Relaxed point defects in TaNb2N3 (P-6m2)

Each is one defect in a periodic cell, named by the atoms that it adds and removes. Nearby atoms may have rearranged, and its site needn't be the most stable one. Unless it was free, the lattice is the bulk crystal's, which may come from another functional.

Cu in place of one Ta atom (CuN54Nb36Ta17), relaxed in r2SCAN:
108
Lattice="-8.8416 0 0 4.4208 -7.6571 0 0 0 17.2794" pbc="T T T"
N -1.481 -5.96 0.011
N 1.481 -5.96 0.011
N -5.906 -3.41 0.016
N -2.936 -3.41 0.016
N 0 -3.395 0.011
N -4.421 -0.837 0.016
Ta -5.867 -5.114 1.442
Ta -2.974 -5.114 1.442
Ta 0 -5.105 1.441
Ta -4.421 -2.552 1.439
Ta -7.362 -2.524 1.442
Ta -1.48 -2.524 1.442
Ta -5.916 -0.019 1.442
Ta -2.926 -0.019 1.442
Cu 0 0 1.462
N -5.909 -3.411 2.842
N -2.933 -3.411 2.842
N -4.421 -0.835 2.842
N -1.482 -5.96 2.853
N 1.482 -5.96 2.853
N -4.421 -5.86 2.909
N 0 -3.394 2.853
N -7.286 -0.898 2.909
N -1.556 -0.898 2.909
Nb 0 0 4.239
Nb -5.89 -5.099 4.315
Nb -2.952 -5.099 4.315
Nb 0 -5.105 4.321
Nb -7.36 -2.551 4.315
Nb -4.421 -2.552 4.315
Nb -1.481 -2.551 4.315
Nb -5.891 -0.007 4.315
Nb -2.95 -0.007 4.315
N -4.421 -5.966 5.738
N -7.377 -0.845 5.738
N -1.464 -0.845 5.738
N -1.473 -5.955 5.761
N 1.473 -5.955 5.761
N -5.895 -3.404 5.757
N -2.947 -3.404 5.757
N 0 -3.403 5.761
N -4.421 -0.85 5.757
Nb -2.947 -5.106 7.194
Nb 0 -5.105 7.197
Nb 2.947 -5.106 7.194
Nb -4.421 -2.552 7.196
Nb -1.472 -2.552 7.194
Nb 1.472 -2.552 7.194
Nb -5.896 0.001 7.194
Nb -2.946 0.001 7.194
Nb 0 0 7.18
N -4.421 -5.959 8.634
N -1.474 -5.956 8.638
N 1.474 -5.956 8.638
N -5.895 -3.403 8.637
N -2.947 -3.403 8.637
N 0 -3.403 8.638
N -4.421 -0.85 8.637
N -7.371 -0.849 8.634
N -1.471 -0.849 8.634
Nb -2.948 -5.105 10.079
Nb 0 -5.105 10.079
Nb 2.948 -5.105 10.079
Nb -4.421 -2.552 10.079
Nb -1.473 -2.552 10.079
Nb 1.473 -2.552 10.079
Nb -5.895 0 10.079
Nb -2.946 0 10.079
Nb 0 0 10.079
N -4.421 -5.959 11.527
N -1.474 -5.956 11.522
N 1.474 -5.956 11.522
N -5.895 -3.403 11.523
N -2.947 -3.403 11.523
N 0 -3.403 11.522
N -4.421 -0.85 11.523
N -7.371 -0.849 11.527
N -1.471 -0.849 11.527
Nb -2.947 -5.106 12.963
Nb 0 -5.105 12.961
Nb 2.947 -5.106 12.963
Nb -4.421 -2.552 12.961
Nb -1.472 -2.551 12.963
Nb 1.472 -2.551 12.963
Nb -5.896 0.001 12.963
Nb -2.946 0.001 12.963
Nb 0 0 12.981
N -4.421 -5.968 14.435
N -1.473 -5.955 14.413
N 1.473 -5.955 14.413
N -5.895 -3.403 14.415
N -2.947 -3.403 14.415
N 0 -3.404 14.413
N -4.421 -0.85 14.415
N -7.378 -0.845 14.435
N -1.463 -0.845 14.435
Ta -5.89 -5.099 15.844
Ta -2.951 -5.099 15.844
Ta 0 -5.105 15.839
Ta -7.361 -2.552 15.844
Ta -4.421 -2.552 15.841
Ta -1.481 -2.552 15.844
Ta -5.891 -0.007 15.844
Ta -2.95 -0.007 15.844
Ta 0 0 15.929
N -4.421 -5.858 17.237
N -7.284 -0.899 17.237
N -1.558 -0.899 17.237

Cu in place of one Nb atom (CuN54Nb35Ta18), relaxed in r2SCAN:
108
Lattice="-8.8416 0 0 4.4208 -7.6571 0 0 0 17.2794" pbc="T T T"
N -4.421 -5.958 0.006
N -1.474 -5.956 0.001
N 1.474 -5.956 0.001
N -5.895 -3.403 0.002
N -2.947 -3.403 0.002
N 0 -3.403 0.001
N -4.421 -0.851 0.002
N -7.37 -0.849 0.006
N -1.471 -0.849 0.006
Ta -2.947 -5.106 1.447
Ta 0 -5.105 1.444
Ta 2.947 -5.106 1.447
Ta -4.421 -2.552 1.446
Ta -1.473 -2.552 1.447
Ta 1.473 -2.552 1.447
Ta -5.896 0.001 1.447
Ta -2.946 0.001 1.447
Ta 0 0 1.462
N -4.421 -5.964 2.885
N -1.474 -5.955 2.865
N 1.474 -5.955 2.865
N -5.895 -3.403 2.868
N -2.947 -3.403 2.868
N 0 -3.403 2.865
N -4.421 -0.85 2.868
N -7.375 -0.847 2.885
N -1.467 -0.847 2.885
Nb -5.89 -5.098 4.328
Nb -2.952 -5.098 4.328
Nb 0 -5.105 4.323
Nb -7.36 -2.552 4.328
Nb -4.421 -2.552 4.327
Nb -1.481 -2.552 4.328
Nb -5.891 -0.007 4.328
Nb -2.951 -0.007 4.328
Nb 0 0 4.407
N -4.421 -5.869 5.715
N -7.293 -0.894 5.715
N -1.549 -0.894 5.715
N -1.479 -5.958 5.768
N 1.479 -5.958 5.768
N -5.908 -3.411 5.781
N -2.934 -3.411 5.781
N 0 -3.397 5.768
N -4.421 -0.836 5.781
Nb -5.872 -5.117 7.2
Nb -2.97 -5.117 7.2
Nb 0 -5.105 7.201
Nb -4.421 -2.552 7.2
Nb -7.367 -2.527 7.2
Nb -1.475 -2.527 7.2
Nb -5.916 -0.014 7.2
Nb -2.925 -0.014 7.2
Cu 0 0 7.202
N -1.478 -5.958 8.631
N 1.478 -5.958 8.631
N -5.908 -3.411 8.618
N -2.934 -3.411 8.618
N 0 -3.398 8.631
N -4.421 -0.835 8.618
N -4.421 -5.868 8.684
N -7.292 -0.895 8.684
N -1.55 -0.895 8.684
Nb 0 0 9.992
Nb -5.89 -5.098 10.073
Nb -2.952 -5.098 10.073
Nb 0 -5.105 10.078
Nb -7.36 -2.552 10.073
Nb -4.421 -2.552 10.073
Nb -1.482 -2.552 10.073
Nb -5.891 -0.007 10.073
Nb -2.951 -0.007 10.073
N -4.421 -5.965 11.501
N -1.473 -5.955 11.522
N 1.473 -5.955 11.522
N -5.895 -3.403 11.518
N -2.947 -3.403 11.518
N 0 -3.403 11.522
N -4.421 -0.85 11.518
N -7.377 -0.846 11.501
N -1.465 -0.846 11.501
Nb 0 0 12.937
Nb -2.947 -5.106 12.952
Nb 0 -5.105 12.955
Nb 2.947 -5.106 12.952
Nb -4.421 -2.552 12.953
Nb -1.472 -2.552 12.952
Nb 1.472 -2.552 12.952
Nb -5.896 0.001 12.952
Nb -2.946 0.001 12.952
N -4.421 -5.958 14.408
N -1.474 -5.956 14.412
N 1.474 -5.956 14.412
N -5.895 -3.403 14.411
N -2.947 -3.403 14.411
N 0 -3.403 14.412
N -4.421 -0.851 14.411
N -7.371 -0.849 14.408
N -1.471 -0.849 14.408
Ta -2.948 -5.105 15.838
Ta 0 -5.105 15.838
Ta 2.948 -5.105 15.838
Ta -4.421 -2.552 15.838
Ta -1.473 -2.552 15.838
Ta 1.473 -2.552 15.838
Ta -5.895 0 15.838
Ta -2.947 0 15.838
Ta 0 0 15.838

Cu in place of one N atom (CuN53Nb36Ta18, net moment 1.6 μB), relaxed in r2SCAN:
108
Lattice="-8.8416 0 0 4.4208 -7.6571 0 0 0 17.2794" pbc="T T T"
Ta -4.418 -7.653 1.422
Ta -5.89 -5.105 1.422
Ta -2.947 -5.105 1.422
Ta 0.002 -5.105 1.427
Ta -7.364 -2.55 1.427
Ta -1.473 -2.55 1.427
Ta -4.418 -2.546 1.431
Ta -5.888 -0.001 1.431
Ta -2.949 -0.001 1.431
N -4.418 -5.954 2.821
N -1.454 -5.963 2.834
N 1.459 -5.963 2.834
N -5.893 -3.383 2.834
N -2.944 -3.383 2.835
N 0.002 -3.402 2.847
N -7.35 -0.86 2.834
N -1.487 -0.86 2.835
N -4.418 -0.85 2.862
Nb -1.476 -7.653 4.32
Nb 1.48 -7.653 4.32
Nb -2.868 -5.059 4.262
Nb 0.002 -5.106 4.317
Nb 2.873 -5.059 4.262
Nb -4.419 -2.556 4.32
Nb -7.363 -2.55 4.317
Nb -1.474 -2.55 4.317
Nb 0.002 -0.087 4.262
Cu -4.419 -5.954 5.766
N -1.444 -5.939 5.76
N 1.449 -5.939 5.76
N -5.919 -3.386 5.76
N -2.918 -3.386 5.76
N 0.002 -3.402 5.76
N -7.366 -0.881 5.76
N -1.472 -0.881 5.76
N -4.418 -0.85 5.761
Nb -1.476 -7.653 7.203
Nb 1.48 -7.653 7.203
Nb 0.002 -5.107 7.207
Nb -4.419 -2.556 7.203
Nb -7.363 -2.549 7.207
Nb -1.474 -2.549 7.207
Nb -2.867 -5.059 7.264
Nb 2.872 -5.059 7.264
Nb 0.002 -0.088 7.264
N -4.419 -0.85 8.642
N -4.418 -5.954 8.692
N -1.452 -5.964 8.674
N 1.457 -5.964 8.674
N -5.893 -3.38 8.674
N -2.944 -3.38 8.674
N 0.002 -3.402 8.659
N -7.347 -0.861 8.674
N -1.49 -0.861 8.674
Nb -4.418 -7.653 10.1
Nb -5.89 -5.105 10.1
Nb -2.947 -5.105 10.1
Nb 0.002 -5.105 10.095
Nb -7.365 -2.55 10.095
Nb -1.472 -2.55 10.095
Nb -4.418 -2.546 10.091
Nb -5.887 -0.001 10.091
Nb -2.95 -0.001 10.091
N -4.418 -5.954 11.536
N -1.47 -5.955 11.533
N 1.475 -5.955 11.533
N -5.892 -3.401 11.533
N -2.945 -3.401 11.533
N 0.002 -3.402 11.532
N -7.365 -0.85 11.533
N -4.419 -0.849 11.53
N -1.472 -0.85 11.533
Nb -1.471 -7.656 12.962
Nb 1.476 -7.656 12.962
Nb -5.893 -5.103 12.964
Nb -2.944 -5.103 12.964
Nb 0.002 -5.103 12.963
Nb -7.366 -2.551 12.963
Nb -4.419 -2.551 12.962
Nb -1.471 -2.551 12.963
Nb -8.839 0.001 12.964
N -4.419 -5.954 14.413
N -1.471 -5.954 14.413
N 1.476 -5.954 14.413
N -5.892 -3.402 14.413
N -2.945 -3.402 14.413
N 0.002 -3.402 14.413
N -7.366 -0.849 14.413
N -4.419 -0.85 14.413
N -1.471 -0.849 14.413
Ta -1.471 -7.656 15.834
Ta 1.476 -7.656 15.834
Ta -5.893 -5.103 15.832
Ta -2.944 -5.103 15.832
Ta 0.002 -5.103 15.833
Ta -7.366 -2.551 15.833
Ta -4.418 -2.551 15.834
Ta -1.471 -2.551 15.833
Ta -8.839 0.001 15.832
N -4.418 -5.954 17.265
N -1.47 -5.955 17.268
N 1.475 -5.955 17.268
N -5.892 -3.4 17.268
N -2.945 -3.4 17.268
N 0.002 -3.402 17.269
N -7.364 -0.85 17.268
N -4.418 -0.85 17.27
N -1.473 -0.85 17.268
